Relaxed structures from a DFT study of Os on Hf's site in HfO2 (P21/c)

They can include metastable forms and reference structures, such as a clean host or a free molecule. Learned potentials proposed many of the starting structures, and made any amorphous part.

A periodic cell (Hf47O96Os, charge -1, net moment 1 μB), relaxed in HSE06:
144
Lattice="-4.2489 10.3633 -5.2169 4.2489 10.3633 5.2169 11.0918 -5.1816 -5.2374" pbc="T T T"
Os 7.776 5.312 -8.733
O 6.135 6.499 -7.948
O 6.669 3.813 -7.716
O 6.659 9.029 -7.735
O 8.495 0.889 -7.054
O 3.364 6.05 -7.029
O 8.521 6.1 -7.036
O 8.485 11.248 -7.044
Hf 5.106 4.979 -6.77
Hf 5.085 10.147 -6.763
Hf 7.314 2.366 -6.315
Hf 2.195 7.555 -6.309
Hf 7.302 7.568 -6.336
O 8.98 -1.669 -6.024
O 3.913 3.471 -6.027
O 9.018 3.482 -6.027
O -1.183 8.63 -6.035
O 3.912 8.643 -6.027
O 9.018 8.663 -6.031
O 10.716 -3.793 -5.491
O 10.851 1.271 -5.354
O 10.857 6.445 -5.353
O 10.856 11.64 -5.351
O 5.746 1.258 -5.344
O 0.632 6.431 -5.339
O 5.741 6.448 -5.342
O 0.63 11.613 -5.336
O 5.746 11.629 -5.348
O 6.222 3.933 -5.113
O 1.12 9.104 -5.11
O 6.222 9.115 -5.123
O 8.059 1.715 -4.426
O 2.938 6.898 -4.416
O 8.05 6.903 -4.441
O -2.213 12.039 -4.405
O 2.942 12.081 -4.425
O 8.068 12.093 -4.435
Hf 9.799 -2.411 -4.163
Hf 9.764 7.994 -4.153
Hf 9.803 13.222 -4.158
Hf 4.658 2.809 -4.146
Hf 9.769 2.813 -4.149
Hf -0.457 7.988 -4.139
Hf 4.658 7.99 -4.142
Hf -0.53 13.128 -4.13
Hf 4.653 13.176 -4.145
Hf 6.885 0.206 -3.702
Hf 11.984 0.221 -3.716
Hf 1.761 5.39 -3.693
Hf 6.873 5.404 -3.708
Hf 11.99 5.406 -3.711
Hf 1.761 10.581 -3.704
Hf 6.885 10.596 -3.719
Hf 11.988 10.591 -3.715
Hf 6.877 15.767 -3.704
O 8.594 -0.879 -3.418
O 3.473 4.298 -3.404
O 8.586 4.31 -3.422
O -1.593 9.476 -3.412
O 3.481 9.495 -3.422
O 8.587 9.492 -3.424
O 3.469 14.673 -3.419
O 8.581 14.67 -3.412
O 5.313 1.336 -2.732
O 10.422 1.338 -2.74
O 0.203 6.515 -2.725
O 5.304 6.514 -2.729
O 10.406 6.521 -2.745
O 0.205 11.691 -2.719
O 5.314 11.702 -2.743
O 10.42 11.698 -2.741
O 5.304 16.881 -2.732
O 5.79 -1.336 -2.504
O 0.666 3.834 -2.494
O 5.786 3.849 -2.501
O 10.898 3.851 -2.515
O 0.695 9.027 -2.494
O 5.79 9.029 -2.511
O 10.896 9.034 -2.514
O 0.664 14.21 -2.491
O 5.779 14.215 -2.507
O 2.514 0.868 -1.833
O 7.618 0.873 -1.813
O 2.504 6.044 -1.803
O 7.617 6.058 -1.823
O 12.707 6.059 -1.835
O 2.512 11.242 -1.815
O 7.619 11.241 -1.826
O 2.494 16.422 -1.813
Hf 4.22 -0.216 -1.53
Hf 4.213 4.946 -1.513
Hf -0.889 4.957 -1.518
Hf 9.335 4.971 -1.539
Hf -0.869 10.143 -1.528
Hf 4.227 10.151 -1.538
Hf 9.335 10.153 -1.54
Hf -0.89 15.34 -1.521
Hf 4.21 15.337 -1.533
Hf 1.309 2.323 -1.057
Hf 6.434 2.379 -1.089
Hf 11.569 2.384 -1.095
Hf 1.334 7.553 -1.089
Hf 6.436 7.554 -1.095
Hf 11.555 7.566 -1.098
Hf 1.33 12.745 -1.091
Hf 6.449 12.748 -1.101
Hf 1.323 17.954 -1.081
O 3.026 3.453 -0.785
O 8.155 3.469 -0.812
O 13.268 3.491 -0.815
O 3.05 8.646 -0.81
O 8.151 8.647 -0.817
O 3.046 13.831 -0.806
O 4.869 6.433 -0.118
O 9.98 6.442 -0.129
O 4.884 11.624 -0.139
O 5.342 3.914 0.111
O 10.467 3.933 0.1
O 0.24 3.95 0.115
O 0.246 9.112 0.11
O 5.356 9.106 0.099
O 10.455 9.112 0.101
O 0.241 14.298 0.115
O 5.358 14.287 0.108
O 0.246 19.524 0.1
O 2.071 6.907 0.801
O 7.179 6.895 0.79
O 12.283 6.91 0.789
O 2.074 12.087 0.797
O 7.196 12.079 0.779
O 2.074 17.266 0.794
Hf 3.786 8 1.087
Hf 8.897 7.986 1.071
Hf 3.796 13.172 1.084
Hf 5.991 5.39 1.519
Hf 6.017 10.58 1.503
O 2.608 4.319 1.814
O 2.609 9.498 1.804
O 7.732 9.488 1.795
O 2.611 14.672 1.806
O 4.437 6.525 2.493
O 4.46 11.681 2.451
O 4.926 9.035 2.706
Hf 3.368 10.182 3.708

A periodic cell (Hf47O96Os, charge -2), relaxed in HSE06:
144
Lattice="-4.2489 10.3633 -5.2169 4.2489 10.3633 5.2169 11.0918 -5.1816 -5.2374" pbc="T T T"
Hf 7.717 5.465 -8.884
O 5.99 6.34 -8.159
O 6.649 3.82 -7.727
O 6.648 8.974 -7.744
O 8.478 0.861 -7.052
O 8.492 11.244 -7.058
O 3.345 6.048 -7.038
O 8.44 6.078 -7.007
Hf 5.124 5.017 -6.772
Hf 5.134 10.087 -6.768
Hf 7.299 2.36 -6.328
Hf 2.195 7.554 -6.305
O 9.146 8.687 -6.151
O 9.01 -1.722 -6.047
O 9.015 3.444 -6.028
O 3.907 3.477 -6.025
Os 7.406 7.653 -5.985
O 3.902 8.642 -6.024
O -1.208 8.656 -6.017
O 10.874 -3.898 -5.411
O 5.732 1.247 -5.351
O 10.845 1.239 -5.352
O 10.857 6.448 -5.362
O 5.733 11.645 -5.356
O 10.858 11.639 -5.353
O 0.617 6.443 -5.336
O 5.665 6.424 -5.318
O 0.628 11.616 -5.345
O 6.223 3.898 -5.126
O 1.097 9.109 -5.109
O 6.214 9.194 -5.085
O 8.059 12.078 -4.451
O 8.055 1.683 -4.446
O 2.924 6.917 -4.413
O -2.173 12.1 -4.431
O 2.929 12.082 -4.419
O 8.119 6.708 -4.307
Hf 9.65 7.998 -4.274
Hf 4.644 2.801 -4.158
Hf 4.699 7.972 -4.174
Hf 4.649 13.173 -4.153
Hf 9.772 -2.415 -4.137
Hf 9.765 2.791 -4.146
Hf -0.473 8.007 -4.119
Hf -0.459 13.176 -4.14
Hf 9.768 13.189 -4.144
Hf 6.886 0.202 -3.703
Hf 11.98 0.169 -3.702
Hf 6.829 5.341 -3.709
Hf 1.759 5.412 -3.7
Hf 11.968 5.416 -3.722
Hf 1.76 10.568 -3.688
Hf 6.867 10.614 -3.709
Hf 11.977 10.564 -3.727
Hf 6.874 15.759 -3.711
O 8.574 -0.912 -3.419
O 8.551 4.225 -3.383
O 3.475 4.318 -3.425
O -1.657 9.501 -3.395
O 3.48 9.486 -3.421
O 8.564 9.499 -3.431
O 8.527 14.611 -3.412
O 3.479 14.693 -3.432
O 5.309 1.317 -2.741
O 10.421 1.314 -2.741
O 0.186 6.523 -2.725
O 5.298 6.505 -2.722
O 10.419 6.507 -2.747
O 0.198 11.709 -2.732
O 5.303 11.702 -2.736
O 10.412 11.688 -2.749
O 5.293 16.878 -2.737
O 5.78 -1.345 -2.506
O 0.674 3.85 -2.509
O 5.764 3.816 -2.506
O 10.902 3.838 -2.519
O 0.66 9.037 -2.498
O 5.789 9.018 -2.501
O 10.886 9.036 -2.535
O 0.707 14.221 -2.529
O 5.769 14.208 -2.51
O 2.507 0.869 -1.827
O 7.632 0.857 -1.825
O 2.489 6.05 -1.803
O 7.578 6.004 -1.782
O 12.735 6.066 -1.841
O 2.506 11.234 -1.813
O 7.621 11.248 -1.814
O 2.495 16.422 -1.808
Hf 9.325 4.964 -1.551
Hf 9.336 10.138 -1.554
Hf -0.851 15.361 -1.554
Hf 4.223 -0.214 -1.538
Hf -0.903 4.951 -1.522
Hf 4.214 4.965 -1.53
Hf 4.217 10.139 -1.545
Hf -0.971 10.187 -1.52
Hf 4.216 15.338 -1.536
Hf 1.332 2.378 -1.108
Hf 6.454 2.352 -1.101
Hf 11.557 2.368 -1.114
Hf 6.438 7.544 -1.102
Hf 1.303 7.564 -1.083
Hf 11.534 7.558 -1.131
Hf 1.315 12.751 -1.095
Hf 6.452 12.756 -1.101
Hf 1.326 17.941 -1.079
O 3.058 3.449 -0.828
O 8.149 3.455 -0.803
O 13.268 3.478 -0.822
O 3.031 8.644 -0.812
O 8.151 8.639 -0.825
O 3.059 13.817 -0.827
O 4.864 6.438 -0.122
O 9.958 6.444 -0.141
O 4.883 11.62 -0.135
O 0.243 3.915 0.096
O 5.36 3.929 0.093
O 10.459 3.935 0.088
O 0.221 9.111 0.12
O 5.342 9.104 0.103
O 10.46 9.105 0.089
O 0.311 14.306 0.087
O 5.357 14.298 0.102
O 0.232 19.494 0.119
O 2.046 6.914 0.803
O 7.174 6.919 0.798
O 12.259 6.899 0.757
O 2.08 12.079 0.784
O 7.178 12.086 0.793
O 2.068 17.273 0.804
Hf 3.763 7.994 1.075
Hf 8.903 7.983 1.065
Hf 3.789 13.17 1.064
Hf 6.008 5.402 1.504
Hf 6.003 10.574 1.504
O 2.664 4.368 1.74
O 2.607 9.501 1.801
O 7.725 9.491 1.79
O 2.621 14.675 1.793
O 4.461 6.549 2.478
O 4.45 11.702 2.463
O 4.921 9.045 2.719
Hf 3.356 10.157 3.691

A periodic cell (Hf47O96Os, charge -3, net moment 1 μB), relaxed in HSE06:
144
Lattice="-4.2489 10.3633 -5.2169 4.2489 10.3633 5.2169 11.0918 -5.1816 -5.2374" pbc="T T T"
Os 7.895 5.56 -8.442
O 6.102 6.505 -8.003
O 6.66 9.004 -7.793
O 6.727 3.908 -7.723
O 8.463 0.864 -7.047
O 3.372 6.052 -7.02
O 8.471 11.208 -7.011
Hf 5.105 10.118 -6.769
Hf 5.105 4.96 -6.746
Hf 9.9 5.145 -6.694
Hf 7.314 7.415 -6.489
Hf 7.316 2.383 -6.315
Hf 2.188 7.556 -6.288
O 8.982 8.544 -6.066
O 8.97 -1.674 -6.049
O 9.04 3.431 -6.03
O 3.919 3.466 -6.028
O -1.207 8.64 -6.014
O 3.91 8.632 -6.031
O 10.724 -3.787 -5.533
O 10.842 1.262 -5.351
O 5.795 6.475 -5.367
O 10.833 11.599 -5.355
O 5.744 1.263 -5.347
O 8.464 6.117 -5.301
O 0.615 6.444 -5.322
O 10.937 6.455 -5.312
O 0.602 11.606 -5.311
O 5.747 11.607 -5.341
O 6.228 9.122 -5.167
O 6.217 3.943 -5.123
O 1.09 9.098 -5.088
O 8.048 1.715 -4.423
O 2.955 6.89 -4.425
O 2.897 12.079 -4.387
O 8.045 12.146 -4.417
O -2.246 12.116 -4.338
Hf 9.787 -2.395 -4.22
Hf 4.702 7.992 -4.155
Hf 9.816 13.245 -4.189
Hf 4.675 2.823 -4.132
Hf 9.79 2.798 -4.127
Hf 9.503 7.821 -4.14
Hf -0.511 8.027 -4.095
Hf 4.635 13.137 -4.125
Hf -0.487 13.168 -4.116
Hf 6.885 0.204 -3.699
Hf 11.995 0.217 -3.723
Hf 1.76 5.414 -3.683
Hf 11.994 5.395 -3.714
Hf 7 5.458 -3.714
Hf 11.939 10.547 -3.731
Hf 6.914 10.578 -3.746
Hf 6.882 15.764 -3.691
Hf 1.709 10.556 -3.638
O 8.728 9.673 -3.541
O 8.588 -0.887 -3.431
O 3.455 4.293 -3.407
O 8.603 4.264 -3.361
O 7.675 7.371 -3.367
O 3.453 9.476 -3.425
O -1.631 9.561 -3.372
O 3.491 14.696 -3.449
O 8.598 14.673 -3.393
O 5.264 6.475 -2.761
O 5.308 1.322 -2.722
O 10.425 1.309 -2.741
O 0.174 6.529 -2.722
O 10.366 6.458 -2.727
O 0.138 11.721 -2.674
O 5.322 11.696 -2.741
O 10.437 11.764 -2.736
O 5.315 16.884 -2.726
O 5.783 -1.342 -2.487
O 0.655 3.836 -2.5
O 5.779 3.818 -2.517
O 10.904 3.819 -2.48
O 10.89 9.007 -2.504
O 0.644 9.051 -2.468
O 5.763 9.059 -2.547
O 0.675 14.219 -2.503
O 5.781 14.213 -2.49
O 7.608 0.832 -1.8
O 2.508 0.863 -1.814
O 2.483 6.061 -1.801
O 12.707 6.062 -1.842
O 2.506 11.249 -1.808
O 7.614 11.215 -1.821
O 2.508 16.426 -1.834
O 7.488 5.741 -1.579
Hf 9.363 10.175 -1.572
Hf 4.212 -0.219 -1.518
Hf 9.33 4.911 -1.477
Hf -0.906 4.973 -1.536
Hf 4.232 4.972 -1.535
Hf 4.227 10.142 -1.55
Hf -0.897 15.292 -1.49
Hf 4.211 15.343 -1.53
Hf 6.56 7.518 -1.259
Hf 1.306 2.336 -1.072
Hf 6.436 2.358 -1.082
Hf 11.564 2.369 -1.084
Hf 1.286 7.607 -1.083
Hf 11.532 7.55 -1.118
Hf 1.312 12.748 -1.06
Hf 6.453 12.738 -1.102
Hf 1.296 17.95 -1.087
O 8.219 8.635 -0.866
O 8.212 3.32 -0.817
O 3.031 3.456 -0.778
O 13.205 3.524 -0.815
O 3.032 8.658 -0.812
O 3.054 13.838 -0.81
O 4.891 6.452 -0.151
O 4.89 11.634 -0.15
O 9.976 6.433 -0.115
O 5.377 9.119 0.044
O 0.183 19.412 -0.034
O 5.354 3.922 0.105
O 10.452 3.926 0.135
O 0.239 3.962 0.084
O 10.469 9.114 0.113
O 0.213 14.278 0.099
O 5.37 14.299 0.109
O 0.243 9.081 0.187
O 2.077 6.905 0.806
O 12.28 6.902 0.777
O 7.18 6.956 0.775
O 2.118 12.074 0.807
O 7.203 12.084 0.782
O 2.038 17.274 0.812
Hf 3.819 7.989 1.042
Hf 8.903 7.991 1.069
Hf 3.804 13.177 1.076
Hf 6.018 5.43 1.485
Hf 6.019 10.568 1.477
O 2.612 4.32 1.825
O 2.631 9.487 1.798
O 7.75 9.506 1.786
O 2.604 14.684 1.785
O 4.483 11.681 2.431
O 4.433 6.514 2.487
O 4.962 9.027 2.648
Hf 3.382 10.162 3.685
